Relaxed structures: amorphous SiO2/HfO2 with an oxide layer of 50% V and 50% Yb

Each slab has the added oxide between SiO2 below and HfO2 above. Learned potentials melted, quenched and relaxed it. DFT then relaxed only its middle, for up to 12 steps.

A slab (Hf24O112Si24V4Yb4), relaxed in r2SCAN:
168
Lattice="10.5 0 0 0 10.5 0 0 0 30" pbc="T T F"
O 2.996 5.014 5.321
O 5.366 3.873 5.722
O 5.246 6.572 5.662
Si 4.455 5.193 6.024
O 0.257 4.085 6.286
O 7.318 8.254 6.257
Si 1.819 4.564 6.389
O 7.016 1.911 6.461
O 10.146 8.079 6.611
Si 5.887 7.631 6.747
O 3.101 0.407 6.842
O 2.465 3.141 6.91
Si 5.922 2.995 6.982
O 4.772 8.794 7
O 1.563 6.036 7.052
Si 8.675 8.676 7.094
O 8.685 10.321 7.143
O 2.119 8.527 7.428
Si 8.118 1.306 7.495
Si 0.922 7.451 7.491
Si 3.167 1.871 7.59
O 9.255 2.443 7.606
Si 3.418 9.474 7.575
O 4.739 2.2 7.738
Si 10.026 3.853 7.739
O 4.248 5.209 7.682
O 6.521 4.073 8.073
O 9.201 5.213 8.139
O 6.17 6.789 8.12
O 8.483 7.932 8.52
Si 5.619 5.339 8.592
O 7.323 1.287 8.909
O 0.644 3.569 8.893
O 2.486 1.594 9.046
Si 9.276 6.598 9.038
O 0.328 7.123 8.985
O 3.622 9.763 9.178
Si 2.769 0.348 10.073
O 5.266 5.312 10.178
Si 7.406 0.708 10.437
Si 1.375 3.584 10.356
O 2.972 3.625 10.397
O 8.805 6.231 10.519
O 1.232 10.369 10.451
O 2.745 6.679 10.581
O 9.048 0.654 10.704
O 6.944 9.641 10.673
Si 4.298 6.396 11.007
O 4.987 7.829 11.017
Si 0.088 0.834 11.116
O 0.618 2.339 11.064
O 6.466 1.713 11.26
O 3.616 0.885 11.363
Yb 4.674 2.871 11.36
O 1.019 4.842 11.397
Si 6.219 8.636 11.744
Si 2.145 5.887 11.907
Si 8.326 6.274 12.048
O 7.094 7.308 12.173
O 3.811 5.479 12.331
O 8.079 4.735 12.513
O 0.117 0.523 12.723
O 5.683 9.449 13.002
O 9.397 6.907 13.087
O 1.621 6.728 13.161
O 4.611 2.607 13.446
Yb 4.353 0.452 13.507
O 8.3 2.183 13.507
O 8.717 9.458 13.534
Si 1.112 1.043 13.906
O 1.316 2.651 13.908
Si 8.214 3.833 13.879
O 2.393 0.188 14.146
V 8.776 0.609 14.175
Si 9.27 8.046 14.21
O 9.672 4.117 14.583
O 6.908 4.165 14.737
O 0.278 8.191 14.881
O 10.364 0.892 15.028
Si 0.686 3.684 15.011
V 1.624 6.75 15.011
Yb 4.888 3.827 15.056
O 1.744 4.912 15.069
O 3.101 7.271 15.334
O 8.445 7.753 15.57
O 8.063 0.503 15.651
O 4.852 0.686 15.732
O 0.665 2.907 16.47
O 3.452 2.908 16.527
O 0.903 6.695 16.786
O 5.903 2.905 16.942
O 8.458 2.897 16.948
Hf 9.917 8.066 16.936
Hf 9.794 1.303 17.024
V 4.647 1.629 17.083
O 0.07 9.91 17.102
V 7.456 3.725 18.029
O 8.256 5.283 18.009
Hf 2.056 3.136 18.149
O 3.126 1.156 18.199
O 3.085 4.891 18.363
O 8.258 8.239 18.441
O 8.476 0.709 18.48
O 5.561 0.875 18.543
O 2.872 8.114 18.595
O 0.481 1.53 18.66
O 5.885 4.818 18.681
O 0.587 4.576 18.771
O 0.322 8.015 18.821
O 5.719 8.24 18.767
Yb 1.681 9.923 18.775
Hf 1.744 6.396 18.927
Hf 6.864 6.561 19.044
Hf 6.94 9.905 19.079
O 8.143 3.205 19.551
O 3.028 2.938 19.973
Hf 4.324 4.621 20.104
Hf 9.648 4.673 20.147
Hf 9.583 1.136 20.197
Hf 4.255 1.231 20.179
Hf 4.162 8.212 20.16
Hf 9.452 8.169 20.255
O 3.137 10.015 20.346
O 3.122 6.378 20.419
O 8.338 6.415 20.366
O 0.292 10.014 20.543
O 0.359 6.366 20.643
O 5.606 6.446 20.639
O 8.267 9.852 20.558
O 5.433 2.911 20.688
O 5.629 9.99 20.663
O 10.462 2.915 20.755
O 4.362 1.192 22.305
O 9.613 1.192 22.294
O 4.363 4.671 22.303
O 9.613 4.67 22.295
O 4.375 8.181 22.3
O 9.626 8.181 22.29
O 1.643 1.183 22.5
O 6.891 1.183 22.499
O 1.643 4.676 22.501
O 6.892 4.676 22.499
O 1.653 8.179 22.491
O 6.902 8.18 22.488
Hf 0.526 2.929 22.784
Hf 5.774 2.93 22.791
Hf 0.539 6.427 22.777
Hf 5.787 6.429 22.782
Hf 0.539 9.93 22.775
Hf 5.786 9.93 22.783
Hf 3.116 1.18 23.891
Hf 8.37 1.181 23.883
Hf 3.118 4.676 23.89
Hf 8.37 4.676 23.883
Hf 3.124 8.178 23.884
Hf 8.376 8.179 23.875
O 9.671 6.428 24.246
O 9.671 9.932 24.244
O 1.969 2.929 24.314
O 4.412 2.932 24.272
O 7.221 2.93 24.312
O 9.663 2.93 24.263
O 1.979 6.432 24.308
O 4.421 6.428 24.254
O 7.231 6.434 24.304
O 1.979 9.926 24.307
O 4.42 9.932 24.256
O 7.232 9.927 24.305

A slab (Hf24O112Si24V4Yb4), relaxed in r2SCAN:
168
Lattice="10.5 0 0 0 10.5 0 0 0 30" pbc="T T F"
O 10.183 8.895 5.39
O 0.717 1.18 5.613
O 10.373 3.712 5.739
O 9.416 6.224 5.661
O 7.665 4.291 6.011
O 4.187 0.811 6.108
Si 0.645 10.102 6.085
O 5.076 3.48 6.153
Si 9.2 7.764 6.156
O 7.568 8.087 6.21
O 2.205 9.547 6.241
O 2.51 2.918 6.29
Si 9.216 4.729 6.315
Si 0.905 2.618 6.416
O 4.89 8.663 6.563
Si 3.995 2.358 6.682
O 5.842 6.102 6.72
Si 6.223 4.49 6.759
Si 3.746 9.859 6.782
Si 6.169 7.696 7.019
O 10.27 10.38 7.418
O 9.73 7.758 7.691
O 9.373 4.705 7.945
O 0.59 2.769 8.036
O 4.166 2.169 8.302
O 6.368 3.982 8.287
Si 9.988 9.17 8.432
O 3.679 10.112 8.402
O 6.127 0.39 8.584
O 6.428 7.874 8.642
Si 10.389 3.931 8.958
Si 4.596 0.791 9.065
O 0.977 9.071 9.053
O 8.571 9.499 9.109
O 1.147 4.842 9.415
O 3.962 4.848 9.45
Si 5.601 4.667 9.665
Si 7.251 10.263 9.695
O 2.466 6.985 9.979
O 9.537 3.221 10.124
Si 2.542 5.368 10.067
Si 6.959 7.493 10.093
O 6.102 6.117 10.271
Si 1.639 8.333 10.35
O 7.768 1.113 10.413
O 8.506 7.012 10.385
O 4.27 0.828 10.64
O 6.72 9.031 10.715
O 5.924 3.707 10.923
Si 8.812 2.132 11.106
O 2.644 9.294 11.138
O 0.357 7.958 11.295
O 2.415 4.861 11.636
Si 9.587 7.025 11.597
Si 3.268 0.156 11.744
O 9.966 1.222 11.764
O 10.202 5.543 11.988
O 2.04 1.142 12.109
O 8.038 2.974 12.235
Si 6.634 3.761 12.398
V 1.068 4.704 12.766
Si 0.636 1.412 12.857
O 7.071 5.297 12.897
O 8.724 7.551 12.872
O 4.085 10.366 13.085
O 0.707 3.039 13.205
O 5.681 3.173 13.514
V 7.883 6.436 13.953
O 0.331 0.445 14.118
O 1.559 5.472 14.11
O 8.159 0.448 14.599
Si 4.08 0.16 14.686
O 9.02 5.731 14.928
O 4.39 5.302 15.002
O 6.828 7.287 15.009
O 3.818 1.707 15.055
O 5.562 10.194 15.198
O 9.547 8.553 15.261
O 2.957 9.678 15.345
V 9.668 10.212 15.336
Hf 4.961 3.343 15.363
Si 6.932 0.411 15.685
O 9.156 2.792 16.04
O 6.454 1.945 16.114
O 6.54 4.555 16.203
O 1.405 7.52 16.207
Yb 2.582 5.564 16.272
Hf 5.579 6.351 16.264
O 3.905 7.47 16.399
Si 2.665 8.526 16.441
O 0.609 4.809 16.571
Yb 9.987 6.793 16.618
O 0.036 10.428 16.79
O 7.707 10.106 16.851
O 3.911 4.013 17.083
V 10.204 3.42 17.153
Hf 7.345 3.176 17.515
O 2.463 9.212 17.897
O 8.988 4.39 18.071
O 0.37 2.221 18.166
O 5.657 6.307 18.309
O 8.271 1.726 18.464
O 2.633 5.904 18.464
O 5.864 8.931 18.541
O 5.763 1.037 18.748
O 9.434 6.97 18.657
Hf 0.834 10.383 18.713
O 2.433 1.083 18.939
O 6.035 3.685 18.893
Hf 4.289 4.87 18.949
Hf 7.376 10.246 18.88
Yb 4.126 10.183 19.072
O 9.389 10.043 19.305
O 0.893 8.799 19.973
Hf 9.312 5.083 20.059
Hf 5.847 7.554 20.079
Hf 9.264 1.963 20.238
O 3.814 3.365 20.182
Yb 2.37 7.265 20.153
Hf 5.725 2.246 20.326
Hf 2.035 2.442 20.338
O 0.311 3.556 20.321
Hf 9.465 8.113 20.326
O 4.103 8.53 20.335
O 7.532 8.746 20.36
O 8.121 3.542 20.474
O 0.587 0.962 20.702
O 4.307 6.027 20.667
O 7.802 6.233 20.722
O 4.215 0.95 20.827
O 7.482 0.966 20.762
O 0.359 6.28 20.766
O 2.353 2.144 22.377
O 5.852 2.141 22.378
O 9.358 2.146 22.379
O 2.351 7.393 22.376
O 5.856 7.39 22.374
O 9.363 7.395 22.377
O 2.349 4.866 22.574
O 5.852 4.863 22.571
O 9.353 4.866 22.57
O 2.354 10.116 22.577
O 5.853 10.113 22.571
O 9.355 10.116 22.576
Hf 0.604 0.731 22.863
Hf 4.102 0.729 22.862
Hf 7.602 0.728 22.863
Hf 0.602 5.983 22.86
Hf 4.1 5.978 22.856
Hf 7.601 5.978 22.858
Hf 2.349 3.393 23.963
Hf 5.849 3.392 23.962
Hf 9.352 3.395 23.963
Hf 2.353 8.642 23.963
Hf 5.853 8.64 23.96
Hf 9.356 8.644 23.965
O 0.603 2.101 24.336
O 4.101 2.096 24.336
O 7.598 2.097 24.334
O 0.603 7.349 24.336
O 4.104 7.345 24.329
O 7.603 7.347 24.329
O 0.599 4.543 24.389
O 4.101 4.538 24.384
O 7.601 4.539 24.385
O 0.605 9.792 24.393
O 4.105 9.786 24.387
O 7.601 9.788 24.388

A slab (Hf24O112Si24V4Yb4), relaxed in r2SCAN:
168
Lattice="10.5 0 0 0 10.5 0 0 0 30" pbc="T T F"
O 1.71 0.561 5.413
O 2.025 3.406 5.541
O 2.77 6.049 5.803
O 9.518 6.581 5.793
O 8.828 3.955 5.852
O 4.935 7.755 5.916
O 2.35 8.626 5.921
O 10.242 9.147 5.887
Si 1.447 2 6.134
O 10.325 1.927 6.257
Si 1.227 9.735 6.257
O 7.623 1.511 6.362
Si 3.375 7.465 6.372
Si 2.111 4.739 6.517
O 7.717 8.217 6.468
Si 8.882 2.516 6.629
Si 9.522 5.212 6.636
Si 9.323 7.994 6.575
Si 6.15 8.318 6.888
O 0.576 4.932 7.015
O 5.924 9.937 6.98
Si 6.875 0.625 7.528
O 2.175 1.933 7.592
O 3.033 4.495 7.813
O 1.116 10.161 7.846
O 8.635 5.38 8.003
O 3.365 7.484 7.997
O 9.944 7.774 8.082
O 8.842 2.826 8.227
O 5.944 7.46 8.268
O 8.086 10.448 8.373
O 5.98 1.523 8.52
Si 1.67 0.915 8.744
Si 8.258 4.146 8.979
Si 4.543 7.228 9.086
O 6.67 3.954 9.202
Si 3.343 4.417 9.388
Si 5.767 2.685 9.6
O 4.233 3.1 9.616
Si 10.008 8.263 9.597
O 0.776 1.892 9.71
O 4.201 5.758 9.738
O 2.771 0.264 9.758
O 10.113 9.904 9.824
Si 8.479 9.953 9.885
O 8.404 8.3 10.043
O 4.639 8.235 10.341
O 2.072 4.136 10.386
O 8.925 4.416 10.41
O 0.666 7.579 10.481
Si 1.34 2.777 10.962
O 6.23 2.256 11.066
O 7.885 0.146 11.213
Si 2.632 0.244 11.394
O 2.346 1.797 11.811
O 1.366 9.821 11.838
O 0.103 3.189 11.922
Si 9.26 4.076 11.938
Si 1.276 8.207 11.886
Si 4.287 8.378 11.926
O 3.915 9.997 12.057
O 2.775 7.651 12.151
Si 6.441 2.744 12.592
O 7.978 3.399 12.712
O 5.089 7.096 12.708
O 9.478 5.42 12.807
O 7.984 7.52 12.821
O 6.074 9.082 12.847
V 7.278 10.343 12.879
O 0.204 7.771 13.003
O 5.296 3.694 13.101
O 6.504 1.301 13.384
Si 9.394 6.938 13.391
Si 6.533 7.434 13.606
Yb 4.396 5.355 13.928
O 8.355 9.95 14.053
O 6.519 5.869 14.246
O 2.641 4.288 14.585
O 10.334 3.938 14.807
Yb 8.26 4.654 14.971
O 9.222 6.844 14.994
O 3.958 7.391 15.1
O 6.594 8.173 15.178
O 7.386 2.786 15.497
V 1.325 3.735 15.54
O 0.151 9.721 15.719
O 1.352 2.043 16.034
Yb 8.925 8.733 16.041
V 5.125 7.822 16.205
Hf 0.34 0.62 16.959
O 8.567 4.492 17.044
O 1.358 4.663 16.997
O 8.726 0.386 17.133
O 5.366 6.399 17.061
O 4.882 9.293 17.179
Hf 7.916 2.441 17.26
O 1.881 9.976 17.756
O 9.756 2.537 18.291
O 9.321 8.455 18.268
O 6.805 1.121 18.643
O 6.824 3.602 18.638
O 3.462 3.821 18.778
O 3.223 6.401 18.773
Hf 5.1 10.423 18.812
O 3.388 1.105 18.854
Hf 1.776 4.985 18.883
Yb 5.16 5.154 18.894
O 10.379 5.895 18.925
O 7.106 6.225 18.936
Hf 8.597 4.914 18.968
Hf 8.476 10.101 19.136
O 0.096 0.341 19.152
O 6.592 9.161 19.389
V 2.027 10.259 19.402
O 3.705 9.326 19.802
Hf 10.288 2.177 20.224
O 1.414 3.424 20.178
Hf 10.254 7.489 20.195
O 1.425 8.704 20.177
Hf 3.425 2.516 20.314
Hf 6.79 2.431 20.371
Hf 3.203 7.489 20.39
Hf 7.061 7.516 20.415
O 8.667 3.496 20.467
O 5.169 3.609 20.637
O 5.186 1.022 20.744
O 8.536 0.965 20.738
O 5.121 6.62 20.704
O 8.747 8.755 20.688
O 1.753 0.989 20.799
O 1.612 6.233 20.804
O 8.681 6.228 20.837
O 3.38 2.154 22.45
O 10.373 2.158 22.444
O 3.388 7.402 22.445
O 6.895 7.409 22.449
O 10.379 7.404 22.44
O 6.88 2.161 22.455
O 3.385 4.875 22.645
O 10.383 4.876 22.641
O 3.387 10.127 22.637
O 6.885 10.131 22.644
O 10.381 10.13 22.634
O 6.884 4.882 22.652
Hf 1.632 0.743 22.923
Hf 5.135 0.746 22.935
Hf 8.633 0.75 22.929
Hf 1.634 5.989 22.927
Hf 5.135 5.993 22.934
Hf 8.637 5.997 22.931
Hf 3.38 3.404 24.037
Hf 6.882 3.411 24.041
Hf 10.38 3.405 24.033
Hf 3.386 8.656 24.028
Hf 6.89 8.659 24.034
Hf 10.385 8.658 24.023
O 1.625 2.108 24.398
O 5.128 2.111 24.411
O 8.633 2.116 24.407
O 1.634 7.361 24.393
O 5.14 7.362 24.404
O 8.644 7.365 24.406
O 1.636 9.803 24.448
O 1.632 4.552 24.461
O 5.129 4.555 24.465
O 8.634 4.559 24.462
O 5.135 9.803 24.457
O 8.638 9.809 24.455

A slab (Hf24O112Si24V4Yb4), relaxed in r2SCAN:
168
Lattice="10.5 0 0 0 10.5 0 0 0 30" pbc="T T F"
O 8.546 9.016 5.369
O 9.991 1.163 5.566
O 8.214 6.169 5.599
O 1.482 3.083 5.995
O 9.409 3.753 6.012
Si 7.879 7.685 6.133
Si 9.007 10.452 6.121
O 6.736 4.058 6.195
O 7.59 0.715 6.338
O 2.165 5.665 6.278
O 6.249 7.796 6.288
Si 10.462 2.546 6.355
Si 8.198 4.75 6.442
O 4.088 3.887 6.615
O 3.49 7.952 6.582
Si 2.477 4.132 6.763
O 5.176 10.099 6.804
Si 4.969 8.501 7.026
Si 5.566 3.624 7.243
Si 2.273 7.023 7.176
O 0.841 7.789 7.225
Si 6.334 0.602 7.356
O 9.816 9.944 7.446
O 5.664 2.043 7.556
O 8.616 7.689 7.57
O 10.492 2.224 7.938
Si 10.016 8.405 7.947
O 8.33 4.993 8.059
O 2.137 4.033 8.347
O 5.89 4.426 8.642
O 4.992 8.235 8.615
O 6.987 0.029 8.721
O 2.608 6.528 8.701
Si 7.31 4.896 9.323
Si 0.038 1.888 9.518
Si 2.25 5.165 9.503
O 10.257 8.287 9.505
O 1.349 0.986 9.837
O 9.164 1.118 9.785
Si 7.781 0.368 10.091
O 7.562 6.282 10.135
Si 4.348 8.541 10.106
O 3.121 9.616 10.147
O 0.83 5.468 10.229
O 7.708 3.666 10.281
O 0.067 3.081 10.627
O 3.308 4.549 10.553
O 8.318 9.488 10.78
Si 9.816 8.867 10.939
Si 1.937 10.447 10.94
O 6.801 1.305 10.963
O 3.826 7.287 11.028
O 5.651 9.068 10.986
Si 0.165 4.505 11.366
Si 6.957 2.838 11.474
O 0.651 9.581 11.459
O 5.541 3.611 11.613
Si 8.325 6.419 11.566
Si 4.068 4.154 11.924
O 9.225 5.127 11.901
O 9.498 7.551 11.869
O 2.508 0.619 12.278
O 7.104 6.805 12.55
V 6.194 8.34 12.513
Si 3.544 7.003 12.635
O 3.322 2.963 12.742
O 1.023 4.67 12.706
O 7.804 2.884 12.825
O 9.078 0.389 12.932
O 4.047 5.469 12.874
O 2.107 7.317 13.202
Si 3.509 1.381 13.321
O 4.883 0.625 13.432
O 4.704 7.985 13.374
O 6.937 9.34 13.535
V 8.822 1.732 13.799
Yb 0.273 6.525 13.842
O 10.359 2.388 14.129
Yb 1.583 3.453 14.408
O 2.971 1.701 14.826
O 9.222 7.407 15.147
Yb 5.294 9.848 15.107
O 7.967 1.359 15.273
O 0.624 5.21 15.354
O 3.884 8.769 16.046
O 5.413 3.875 16.133
O 6.974 6.173 16.224
O 2.643 3.877 16.26
O 7.197 9.089 16.322
V 8.097 7.492 16.41
O 5.592 0.921 16.566
Hf 4.118 2.476 16.622
Hf 7.573 0.452 16.971
Si 5.899 5.141 17.041
O 0.024 3.025 17.093
O 9.66 0.374 17.174
Hf 1.243 4.747 17.256
O 4.667 6.115 17.402
O 2.045 1.176 17.451
Hf 3.406 7.698 17.567
V 0.386 1.481 17.703
O 1.763 6.566 17.84
O 8.851 7.421 17.918
O 6.766 4.508 18.258
O 3.938 2.924 18.468
O 2.071 9.044 18.45
O 7.586 0.671 18.962
O 1.536 4.085 19.16
O 0.289 1.333 19.484
O 6.661 7.772 19.461
Yb 2.652 0.423 19.592
O 3.74 7.567 19.58
O 4.689 10.493 19.581
O 9.179 4.045 19.672
Hf 1.588 7.786 19.94
Hf 8.594 7.649 20.047
O 10.059 9.106 20.008
Hf 7.166 4.081 20.115
O 10.391 6.497 20.138
Hf 3.62 3.89 20.186
Hf 9.196 0.414 20.345
O 5.238 5.23 20.379
Hf 6.113 0.824 20.477
O 5.54 2.698 20.454
Hf 0.254 4.602 20.582
Hf 5.287 7.138 20.632
O 7.943 2.126 20.934
O 2.646 2.325 20.906
O 2.347 5.721 20.899
O 7.738 5.916 20.922
O 7.71 9.545 20.938
O 2.242 9.345 20.963
O 3.962 0.58 22.481
O 9.214 0.583 22.49
O 3.96 4.084 22.483
O 9.211 4.085 22.49
O 3.962 7.583 22.481
O 9.213 7.582 22.489
O 1.434 0.588 22.681
O 6.686 0.59 22.681
O 1.432 4.087 22.678
O 6.685 4.089 22.681
O 1.435 7.586 22.68
O 6.687 7.589 22.683
Hf 2.548 2.338 22.966
Hf 7.8 2.338 22.973
Hf 2.549 5.837 22.966
Hf 7.801 5.838 22.975
Hf 2.55 9.337 22.966
Hf 7.802 9.338 22.974
Hf 5.213 0.586 24.066
Hf 10.466 0.587 24.073
Hf 5.213 4.087 24.067
Hf 10.466 4.087 24.072
Hf 5.213 7.587 24.068
Hf 10.465 7.586 24.072
O 3.918 2.335 24.436
O 9.17 2.338 24.446
O 3.92 5.838 24.438
O 9.171 5.839 24.448
O 3.92 9.335 24.439
O 9.172 9.334 24.447
O 1.111 2.338 24.494
O 6.359 2.337 24.494
O 1.113 5.836 24.493
O 6.36 5.837 24.495
O 1.112 9.338 24.493
O 6.36 9.339 24.494

A slab (Hf24O112Si24V4Yb4), relaxed in r2SCAN:
168
Lattice="10.5 0 0 0 10.5 0 0 0 30" pbc="T T F"
O 1.194 2.421 5.41
O 9.444 0.815 5.769
O 3.773 2.955 5.835
O 1.853 4.984 5.793
O 1.628 7.661 5.888
O 5.391 8.342 6.044
Si 2.246 3.444 6.128
O 3.962 6.274 6.114
O 7.312 9.922 6.069
O 5.031 0.62 6.184
Si 0.433 1.247 6.232
O 1.341 10.381 6.189
O 9.752 8.802 6.358
Si 2.404 6.354 6.483
O 6.418 5.698 6.615
Si 0.856 8.887 6.626
Si 8.786 10.09 6.621
Si 4.861 2.137 6.742
Si 5.823 9.786 6.657
O 6.269 3.005 6.754
Si 5.295 6.881 6.758
Si 6.443 4.4 7.607
O 0.125 1.775 7.735
O 2.088 3.343 7.727
O 2.34 6.485 8.112
O 1.108 8.76 8.224
O 8.699 10.322 8.237
O 4.353 1.982 8.293
O 5.719 9.681 8.286
O 5.27 7.155 8.359
O 5.158 4.375 8.603
O 7.704 4.504 8.638
Si 0.986 2.712 8.715
Si 1.553 7.498 9.125
Si 5.941 8.342 9.215
Si 4.516 3.126 9.409
O 0.121 3.906 9.362
O 7.55 8.314 9.431
O 0.329 6.651 9.726
Si 8.334 9.747 9.735
O 1.37 1.722 9.94
O 3.186 3.695 10.099
O 7.221 0.338 10.326
Si 7.803 4.455 10.269
O 2.553 8.037 10.262
Si 0.12 5.181 10.351
O 5.42 2.396 10.547
O 7.96 2.881 10.648
O 5.335 8.473 10.713
O 6.463 5.088 10.947
O 9.095 5.21 10.9
O 9.405 9.524 10.897
Si 6.849 1.747 10.955
O 1.322 4.927 11.425
O 2.628 10.496 11.36
Si 1.667 1.292 11.459
Si 2.719 4.09 11.616
Si 2.518 8.905 11.612
O 2.347 2.592 12.221
O 4.006 4.897 12.166
Si 5.59 5.265 12.316
Si 5.313 8.307 12.33
O 0.403 1.012 12.454
O 1.245 8.516 12.512
O 6.794 1.668 12.602
O 3.711 8.466 12.645
O 5.767 6.815 12.753
Yb 9.979 9.602 12.964
O 6.13 9.44 13.159
O 6.211 4.232 13.384
Si 7.162 2.962 13.639
O 8.704 3.268 13.623
Yb 0.213 2.802 13.782
O 1.649 4.322 13.896
O 8.437 0.066 14.183
V 6.798 0.205 14.303
O 3.357 6.253 14.524
Yb 2.14 8.067 14.492
O 2.191 0.022 14.559
O 6.589 2.061 14.893
O 10.49 8.691 14.959
V 2.225 5.233 15.223
O 4.133 9.08 15.381
O 1.044 6.432 15.642
O 0.378 2.669 15.768
O 6.415 10.438 15.905
V 2.705 10.339 16.107
O 5.729 3.88 16.508
O 2.893 4.345 16.559
O 6.453 7.793 16.593
V 4.902 8.265 16.742
O 2.078 8.74 16.662
O 3.938 0.991 16.781
Hf 5.709 1.995 16.827
Hf 0.03 7.925 16.858
O 1.412 0.64 17.059
Si 0.312 1.877 17.132
O 8.908 6.952 17.112
O 3.934 6.845 17.183
O 9.326 1.354 17.425
Hf 4.471 4.841 17.68
O 4.601 9.12 18.231
O 6.85 1.729 18.418
O 1.064 6.755 18.4
O 1.002 2.541 18.478
O 9.903 9.308 18.482
O 4.503 2.903 18.634
O 6.21 5.955 18.592
Hf 7.736 7.307 18.628
Hf 8.38 0.348 18.848
O 7.139 9.259 18.824
Yb 2.831 1.201 18.913
Hf 2.837 7.67 18.918
O 2.183 9.582 19.101
O 3.649 5.6 19.414
O 9.556 4.255 19.912
O 9.16 7.028 19.958
O 4.487 0.697 20.144
O 9.655 0.808 20.243
Hf 5.795 2.292 20.168
Hf 0.227 5.906 20.16
Hf 5.557 9.432 20.2
Hf 0.553 9.628 20.205
Hf 0.156 2.733 20.327
Hf 5.326 6.066 20.397
O 4.205 7.891 20.406
O 6.964 0.646 20.701
O 1.593 0.89 20.715
O 6.292 4.185 20.706
O 6.676 7.641 20.708
O 1.43 7.711 20.704
O 1.479 4.197 20.777
O 0.334 2.466 22.366
O 5.584 2.464 22.367
O 0.333 5.967 22.365
O 5.583 5.967 22.366
O 0.334 9.468 22.364
O 5.583 9.465 22.365
O 2.862 2.458 22.562
O 8.112 2.46 22.563
O 2.862 5.957 22.561
O 8.112 5.958 22.564
O 2.862 9.459 22.561
O 8.112 9.459 22.561
Hf 6.999 0.708 22.849
Hf 1.749 4.208 22.85
Hf 1.749 7.709 22.848
Hf 6.999 7.709 22.85
Hf 1.748 0.709 22.851
Hf 6.999 4.21 22.851
Hf 9.585 5.959 23.95
Hf 4.335 9.457 23.95
Hf 4.335 2.458 23.952
Hf 9.586 2.459 23.951
Hf 4.334 5.958 23.951
Hf 9.585 9.458 23.95
O 0.38 0.713 24.323
O 5.63 0.71 24.322
O 0.38 4.214 24.32
O 5.63 4.213 24.323
O 0.381 7.714 24.321
O 5.63 7.713 24.323
O 3.19 0.707 24.376
O 8.44 0.708 24.374
O 3.189 4.207 24.376
O 8.44 4.208 24.378
O 3.189 7.707 24.374
O 8.44 7.708 24.375
